Relaxed structures: Fm-3m CaSe(100) on P4/nmm BiOF(001)

4 cells of CaSe(100) on 5 of BiOF(001), with [01-1] along [120]; the film is strained by −0.4% and −0.4% in the plane and +0.4% along its normal. The learned potential PET-MAD placed the film on the substrate, for up to three pairs of terminations. DFT then relaxed up to 6 Å on each side of the interface, with the rest of the substrate held and the rest of the film rigid, and the same atoms of each slab alone.

The interface (30 Bi, 28 Ca, 30 F, 30 O and 28 Se atoms), relaxed in r2SCAN+rVV10:
146
Lattice="3.7289 7.4578 0 -7.4578 3.7289 0 0 0 50.4" pbc="T T F"
F -5.457 3.902 6.67
F -1.728 3.902 6.67
F -5.457 7.631 6.67
F -1.728 7.631 6.67
F 2.001 7.631 6.67
Bi -0.102 1.746 7.494
Bi -3.831 5.475 7.494
Bi -0.102 5.475 7.494
Bi -3.831 9.204 7.494
Bi -0.102 9.204 7.494
O -1.885 1.847 8.802
O -3.744 3.707 8.801
O -0.016 3.707 8.801
O -5.613 5.576 8.802
O -1.885 5.576 8.802
O 1.844 5.576 8.802
O -3.744 7.436 8.801
O -0.016 7.436 8.801
O 3.713 7.435 8.801
O -1.885 9.305 8.802
Bi -5.639 3.669 10.09
Bi -1.91 3.669 10.09
Bi 1.819 3.669 10.09
Bi -1.91 7.398 10.09
Bi 1.819 7.398 10.09
F -3.68 1.938 10.963
F 0.049 1.938 10.963
F -3.68 5.666 10.963
F 0.049 5.666 10.963
F -3.68 9.395 10.963
F -5.593 3.729 12.843
F -1.864 3.729 12.843
F 1.864 3.729 12.843
F -1.864 7.458 12.843
F 1.864 7.458 12.843
Bi -3.729 1.864 13.693
Bi 0 1.864 13.693
Bi -3.729 5.593 13.693
Bi 0 5.593 13.693
Bi -3.729 9.322 13.693
O 0 0 14.99
O -1.864 1.864 14.99
O -3.729 3.729 14.99
O 0 3.729 14.99
O -5.593 5.593 14.99
O -1.864 5.593 14.99
O 1.864 5.593 14.99
O -3.729 7.458 14.99
O 0 7.458 14.99
O -1.864 9.322 14.99
Bi -5.593 3.729 16.288
Bi -1.864 3.729 16.288
Bi 1.864 3.729 16.288
Bi -1.864 7.458 16.288
Bi 1.864 7.458 16.288
F -3.729 1.864 17.138
F 0 1.864 17.138
F -3.729 5.593 17.138
F 0 5.593 17.138
F -3.729 9.322 17.138
F -5.499 3.871 19.016
F -5.55 7.353 19.021
F -1.727 7.384 19.017
F 1.736 7.397 19.015
F -1.876 3.746 19.087
Bi -3.679 1.906 19.901
Bi -0.007 1.949 19.904
Bi -3.74 5.547 19.878
Bi -0.07 5.641 19.875
Bi -3.76 9.329 19.858
O -0.076 0.038 21.086
O 1.837 5.531 21.11
O -3.656 7.452 21.111
O -1.849 9.409 21.093
O -5.596 5.607 21.157
O -0.006 7.481 21.158
O -1.911 1.874 21.268
O 0.007 3.683 21.282
O -3.732 3.791 21.275
O -1.805 5.612 21.285
Bi 1.885 7.406 22.444
Bi -5.531 7.485 22.442
Bi -1.885 7.542 22.446
Bi -5.673 3.714 22.451
Bi -1.861 3.761 22.605
F -3.724 9.384 22.911
F -0.489 1.471 23.585
F -4.116 2.368 23.584
F 0.342 5.048 23.596
F -3.173 5.927 23.594
Se -5.575 5.554 25.758
Se 0.021 7.424 25.758
Ca -0.855 0.938 25.874
Ca -4.602 2.701 25.873
Se -1.851 3.686 25.895
Ca 0.897 4.679 25.877
Ca -2.834 6.438 25.875
Se -3.715 9.274 25.868
Se -0.913 0.893 28.813
Se -4.642 2.754 28.814
Ca -1.849 3.687 28.825
Se 0.944 4.621 28.814
Ca -5.576 5.552 28.781
Se -2.779 6.48 28.815
Ca 0.018 7.418 28.781
Ca -3.712 9.279 28.8
Ca -0.915 0.891 31.763
Ca -4.644 2.755 31.763
Se -1.847 3.687 31.763
Ca 0.949 4.62 31.763
Se -5.576 5.552 31.763
Ca -2.78 6.484 31.763
Se 0.017 7.416 31.763
Se -3.712 9.281 31.763
Se -0.915 0.891 34.734
Se -4.644 2.755 34.734
Ca -1.847 3.687 34.734
Se 0.949 4.62 34.734
Ca -5.576 5.552 34.734
Se -2.78 6.484 34.734
Ca 0.017 7.416 34.734
Ca -3.712 9.281 34.734
Ca -0.915 0.891 37.705
Ca -4.644 2.755 37.705
Se -1.847 3.687 37.705
Ca 0.949 4.62 37.705
Se -5.576 5.552 37.705
Ca -2.78 6.484 37.705
Se 0.017 7.416 37.705
Se -3.712 9.281 37.705
Se -0.916 0.893 40.648
Se -4.645 2.757 40.648
Se 0.948 4.622 40.648
Se -2.781 6.486 40.648
Ca -1.844 3.691 40.686
Ca -5.573 5.556 40.686
Ca 0.021 7.42 40.686
Ca -3.708 9.284 40.686
Ca -0.916 0.893 43.547
Ca -4.645 2.758 43.547
Ca 0.949 4.622 43.547
Ca -2.78 6.487 43.547
Se -1.848 3.69 43.663
Se -5.577 5.554 43.663
Se 0.016 7.419 43.663
Se -3.713 9.283 43.663

The strained slab of Fm-3m CaSe(100) alone (28 Ca and 28 Se atoms), relaxed in r2SCAN+rVV10:
56
Lattice="3.7289 7.4578 0 -7.4578 3.7289 0 0 0 32" pbc="T T F"
Se -1.847 3.685 7.075
Se -5.577 5.55 7.074
Se 0.016 7.415 7.077
Se -3.712 9.279 7.076
Ca -0.914 0.889 7.189
Ca -4.643 2.75 7.19
Ca 0.95 4.62 7.189
Ca -2.781 6.479 7.19
Ca -1.846 3.685 10.045
Ca -5.575 5.549 10.044
Ca 0.018 7.414 10.044
Ca -3.711 9.277 10.044
Se -0.915 0.887 10.086
Se -4.644 2.752 10.086
Se 0.949 4.618 10.086
Se -2.78 6.481 10.086
Ca -0.913 0.886 13.026
Ca -4.642 2.75 13.026
Se -1.845 3.683 13.026
Ca 0.951 4.615 13.026
Se -5.574 5.547 13.026
Ca -2.777 6.479 13.026
Se 0.019 7.412 13.026
Se -3.71 9.276 13.026
Se -0.913 0.886 15.998
Se -4.642 2.75 15.998
Ca -1.845 3.683 15.998
Se 0.951 4.615 15.998
Ca -5.574 5.547 15.998
Se -2.777 6.479 15.998
Ca 0.019 7.412 15.998
Ca -3.71 9.276 15.998
Ca -0.913 0.886 18.969
Ca -4.642 2.75 18.969
Se -1.845 3.683 18.969
Ca 0.951 4.615 18.969
Se -5.574 5.547 18.969
Ca -2.777 6.479 18.969
Se 0.019 7.412 18.969
Se -3.71 9.276 18.969
Se -0.914 0.888 21.911
Se -4.643 2.752 21.911
Ca -1.842 3.686 21.949
Se 0.95 4.617 21.911
Ca -5.571 5.551 21.949
Se -2.778 6.481 21.911
Ca 0.023 7.415 21.949
Ca -3.706 9.28 21.949
Ca -0.914 0.888 24.81
Ca -4.643 2.753 24.81
Ca 0.951 4.617 24.81
Ca -2.778 6.482 24.81
Se -1.846 3.685 24.926
Se -5.575 5.55 24.926
Se 0.018 7.414 24.926
Se -3.711 9.278 24.926
